Relaxed crystal structures

LiLa4AuO8 (Cmmm), relaxed in PBE:
{"group": "Cmmm", "cell": {"a": 5.78, "b": 12.559, "c": 5.781}, "sites": [["Li", "2a", 0, 0, 0], ["La", "4i", 0, 0.3504, 0], ["La", "4j", 0, 0.1503, 0.5], ["Au", "2c", 0.5, 0, 0.5], ["O", "8m", 0.25, 0.25, 0.2492], ["O", "8o", 0.2519, 0, 0.252]]}

LiLa4CuO8 (Cmmm), relaxed in PBE:
{"group": "Cmmm", "cell": {"a": 5.307, "b": 13.228, "c": 5.298}, "sites": [["Li", "2a", 0, 0, 0], ["La", "4i", 0, 0.3606, 0], ["La", "4j", 0, 0.1379, 0.5], ["Cu", "2c", 0.5, 0, 0.5], ["O", "4i", 0, 0.1793, 0], ["O", "4j", 0, 0.3137, 0.5], ["O", "8o", 0.2571, 0, 0.2551]]}

LiLa4CuO8 (Cmmm), relaxed in PBE:
{"group": "Cmmm", "cell": {"a": 5.703, "b": 12.573, "c": 5.705}, "sites": [["Li", "2a", 0, 0, 0], ["La", "4i", 0, 0.352, 0], ["La", "4j", 0, 0.1487, 0.5], ["Cu", "2c", 0.5, 0, 0.5], ["O", "8m", 0.25, 0.25, 0.2488], ["O", "8o", 0.265, 0, 0.2653]]}

La2ReO5 (I4/m), relaxed in PBE:
{"group": "I4/m", "cell": {"a": 8.983, "c": 6.057}, "sites": [["La", "8h", 0.395, 0.1821, 0], ["Re", "4e", 0, 0, 0.187], ["O", "16i", 0.1871, 0.095, 0.2578], ["O", "4d", 0, 0.5, 0.25]]}

La2OsO5 (I4/m), relaxed in PBE:
{"group": "I4/m", "cell": {"a": 9.002, "c": 6.042}, "sites": [["La", "8h", 0.3957, 0.1823, 0], ["Os", "4e", 0, 0, 0.1811], ["O", "16i", 0.1867, 0.0945, 0.2577], ["O", "4d", 0, 0.5, 0.25]]}

La2ZnPdO6 (P21/c), relaxed in PBE:
{"group": "P2_1/n", "cell": {"a": 5.606, "b": 5.766, "c": 7.95, "beta": 90.09}, "sites": [["La", "4e", 0.9871, 0.0542, 0.2494], ["Zn", "2c", 0.5, 0, 0.5], ["Pd", "2b", 0.5, 0, 0], ["O", "4e", 0.0916, 0.4739, 0.2533], ["O", "4e", 0.6986, 0.2895, 0.05], ["O", "4e", 0.708, 0.2987, 0.4522]]}

La2SbO2 (Cmce), relaxed in PBE:
{"group": "Cmce", "cell": {"a": 14.168, "b": 5.809, "c": 11.514}, "sites": [["La", "16g", 0.1642, 0.7418, 0.1249], ["Sb", "8f", 0, 0.1791, 0.1055], ["O", "8d", 0.2502, 0, 0], ["O", "8e", 0.25, -0.0144, 0.25]]}

La2SbO2 (Ibam), relaxed in PBE:
{"group": "Ibam", "cell": {"a": 5.821, "b": 11.516, "c": 14.2}, "sites": [["La", "16k", 0.7494, 0.1248, 0.1646], ["Sb", "8j", 0.1799, 0.104, 0], ["O", "4a", 0, 0, 0.25], ["O", "4b", 0.5, 0, 0.25], ["O", "8g", 0, 0.2492, 0.25]]}

La4AuSbO4 (Cmmm), relaxed in PBE:
{"group": "Cmmm", "cell": {"a": 5.789, "b": 13.32, "c": 5.796}, "sites": [["Sb", "2a", 0, 0, 0], ["La", "4i", 0, 0.3395, 0], ["La", "4j", 0, 0.1575, 0.5], ["Au", "2c", 0.5, 0, 0.5], ["O", "8m", 0.25, 0.25, 0.2535]]}

La4BiAuO4 (Cmmm), relaxed in PBE:
{"group": "Cmmm", "cell": {"a": 5.813, "b": 13.417, "c": 5.82}, "sites": [["Bi", "2a", 0, 0, 0], ["La", "4i", 0, 0.3383, 0], ["La", "4j", 0, 0.1588, 0.5], ["Au", "2c", 0.5, 0, 0.5], ["O", "8m", 0.25, 0.25, 0.2535]]}

AgLa4BiO4 (Cmmm), relaxed in PBE:
{"group": "Cmmm", "cell": {"a": 5.833, "b": 13.499, "c": 5.838}, "sites": [["Bi", "2a", 0, 0, 0], ["La", "4i", 0, 0.3373, 0], ["La", "4j", 0, 0.16, 0.5], ["Ag", "2c", 0.5, 0, 0.5], ["O", "8m", 0.25, 0.25, 0.2534]]}
